Relaxed structures: P63/mmc Sr(0001) on P63/mmc Hf(0001)

4 cells of Sr(0001) on 7 of Hf(0001), with [1-210] along [5-4-10]; the film is strained by −1.5% and −1.5% in the plane and +0.3% along its normal. The learned potential PET-MAD placed the film on the substrate, for up to three pairs of terminations. DFT then relaxed up to 6 Å on each side of the interface, with the rest of the substrate held and the rest of the film rigid, and the same atoms of each slab alone.

The interface (Hf35Sr16), relaxed in r2SCAN+rVV10:
51
Lattice="-1.5914 8.269 0 -6.3655 -5.5126 0 0 0 38.4" pbc="T T F"
Hf -6.369 -1.838 7.362
Hf -3.186 -1.838 7.362
Hf -4.778 0.919 7.362
Hf -1.595 0.919 7.362
Hf -6.369 3.675 7.362
Hf -3.186 3.675 7.362
Hf -1.595 6.431 7.362
Hf -6.366 -3.676 9.783
Hf -4.775 -0.92 9.783
Hf -1.592 -0.92 9.783
Hf -6.366 1.836 9.783
Hf -3.183 1.836 9.783
Hf -4.775 4.593 9.783
Hf -1.592 4.593 9.783
Hf -6.365 -1.837 12.345
Hf -3.183 -1.837 12.345
Hf -4.774 0.919 12.345
Hf -1.591 0.919 12.345
Hf -6.365 3.675 12.345
Hf -3.183 3.675 12.345
Hf -1.591 6.431 12.345
Hf -6.364 -3.678 14.931
Hf -4.77 -0.916 14.892
Hf -1.595 -0.91 14.882
Hf -6.35 1.833 14.896
Hf -3.18 1.823 14.892
Hf -4.772 4.58 14.881
Hf -1.569 4.593 14.883
Hf -3.194 -1.892 17.262
Hf -6.349 -1.804 17.333
Hf -1.643 0.889 17.34
Hf -6.33 3.626 17.331
Hf -3.141 3.666 17.252
Hf -1.626 6.443 17.263
Hf -4.778 0.901 17.358
Sr -6.346 -3.651 20.395
Sr -3.104 -0.884 20.429
Sr -7.131 0.417 20.432
Sr -4.003 3.237 20.424
Sr -5.537 -1.39 24.076
Sr -2.365 1.377 24.08
Sr -6.351 2.745 24.078
Sr -3.158 5.501 24.102
Sr -6.338 -3.674 27.63
Sr -3.155 -0.917 27.63
Sr -7.134 0.461 27.63
Sr -3.951 3.217 27.63
Sr -5.543 -1.374 31.093
Sr -2.36 1.382 31.093
Sr -6.338 2.76 31.093
Sr -3.155 5.516 31.093

The strained slab of P63/mmc Sr(0001) alone (Sr16), relaxed in r2SCAN+rVV10:
16
Lattice="-1.5914 8.269 0 -6.3655 -5.5126 0 0 0 24" pbc="T T F"
Sr -6.333 -3.671 6.775
Sr -3.15 -0.915 6.775
Sr -7.128 0.463 6.775
Sr -3.946 3.22 6.775
Sr -5.539 -1.375 10.236
Sr -2.357 1.381 10.236
Sr -6.335 2.759 10.236
Sr -3.152 5.516 10.236
Sr -6.337 -3.674 13.762
Sr -3.154 -0.918 13.762
Sr -7.133 0.46 13.762
Sr -3.95 3.217 13.762
Sr -5.541 -1.375 17.225
Sr -2.359 1.382 17.225
Sr -6.337 2.76 17.225
Sr -3.154 5.516 17.225
